Relaxed structures from a DFT study of MoCl3 adsorbed on Si-terminated Mo5Si3(110)

They can include metastable forms and reference structures, such as a clean host or a free molecule. Learned potentials proposed many of the starting structures, and made any amorphous part.

A slab (Cl3Mo31Si24), relaxed in rev-vdW-DF2 with the first 21 atoms held:
58
Lattice="10.0396 0 0 -0.743 10.012 0 0 0 22.5" pbc="T T F"
Si 9.141 0.834 6
Si 7.344 2.503 6
Si 5.547 4.172 6
Si 3.75 5.84 6
Si 1.953 7.509 6
Si 0.156 9.178 6
Mo 6.842 0.161 7.01
Mo 1.4 1.508 7.01
Mo 3.248 3.498 7.01
Mo 7.846 4.845 7.01
Mo -0.346 6.835 7.01
Mo 4.251 8.183 7.01
Si 4.121 0.834 7.129
Si 0.527 4.172 7.129
Si 6.973 7.509 7.129
Mo 8.93 2.409 8.058
Mo 5.758 2.597 8.058
Mo 5.335 5.746 8.058
Mo 2.164 5.935 8.058
Mo 1.741 9.083 8.058
Mo 8.61 9.272 8.058
Mo 5.004 0.012 9.41
Si 0.768 0.824 9.386
Si 7.465 0.831 9.372
Mo 3.225 1.653 9.439
Mo 1.417 3.331 9.426
Si 3.856 4.174 9.413
Si 7.211 4.164 9.386
Mo 9.662 4.997 9.426
Mo 7.855 6.675 9.439
Si 0.283 7.491 9.413
Si 3.63 7.513 9.371
Mo 6.087 8.329 9.41
Mo 5.708 2.605 10.734
Mo 2.189 5.961 10.72
Mo 8.621 9.223 10.734
Mo 8.909 2.387 10.75
Mo 5.371 5.723 10.763
Mo 1.715 9.117 10.763
Mo 6.844 0.162 11.716
Si 0.493 4.135 11.682
Mo 4.261 8.193 11.716
Si 4.176 0.781 11.785
Mo 1.401 1.482 11.825
Mo 7.819 4.844 11.825
Si 6.916 7.559 11.785
Mo 3.187 3.465 11.901
Mo -0.374 6.772 11.901
Si 9.107 0.794 12.774
Si 7.307 2.466 12.774
Si 5.528 4.131 12.816
Si 3.815 5.92 12.835
Si 2.027 7.58 12.835
Si 0.117 9.155 12.816
Mo 1.574 5.299 13.545
Cl 2.197 2.545 13.968
Cl 8.82 5.716 13.968
Cl 1.739 5.478 15.847

A slab (Cl3Mo31Si24), relaxed in rev-vdW-DF2 with the first 21 atoms held:
58
Lattice="10.0396 0 0 -0.743 10.012 0 0 0 22.5" pbc="T T F"
Si 9.141 0.834 6
Si 7.344 2.503 6
Si 5.547 4.172 6
Si 3.75 5.84 6
Si 1.953 7.509 6
Si 0.156 9.178 6
Mo 6.842 0.161 7.01
Mo 1.4 1.508 7.01
Mo 3.248 3.498 7.01
Mo 7.846 4.845 7.01
Mo -0.346 6.835 7.01
Mo 4.251 8.183 7.01
Si 4.121 0.834 7.129
Si 0.527 4.172 7.129
Si 6.973 7.509 7.129
Mo 8.93 2.409 8.058
Mo 5.758 2.597 8.058
Mo 5.335 5.746 8.058
Mo 2.164 5.935 8.058
Mo 1.741 9.083 8.058
Mo 8.61 9.272 8.058
Mo 5.006 0.009 9.436
Si 0.778 0.843 9.378
Si 7.478 0.82 9.417
Mo 3.24 1.658 9.419
Mo 1.41 3.352 9.416
Si 3.86 4.162 9.367
Si 7.218 4.162 9.394
Mo -0.363 4.991 9.446
Mo 7.868 6.667 9.399
Si 0.259 7.515 9.411
Si 3.621 7.505 9.386
Mo 6.072 8.34 9.407
Mo 5.767 2.56 10.745
Mo 5.297 5.699 10.734
Mo 2.118 5.943 10.734
Mo 1.782 9.072 10.748
Mo 8.634 9.284 10.728
Mo 8.911 2.453 10.763
Si 6.913 7.417 11.612
Mo 1.406 1.517 11.731
Mo 3.247 3.494 11.727
Si 4.077 0.878 11.798
Si 0.575 4.13 11.805
Mo 7.854 4.847 11.834
Mo 4.251 8.201 11.81
Mo 6.841 0.135 11.899
Mo -0.389 6.793 11.882
Si 7.308 2.506 12.82
Si 5.516 4.148 12.779
Si 3.711 5.817 12.765
Si 1.957 7.5 12.813
Si 0.243 9.254 12.822
Si 9.232 0.968 12.906
Mo 7.955 8.638 13.372
Cl 8.618 6.099 14.029
Cl 5.407 9.002 13.981
Cl 9.039 0.492 15.197
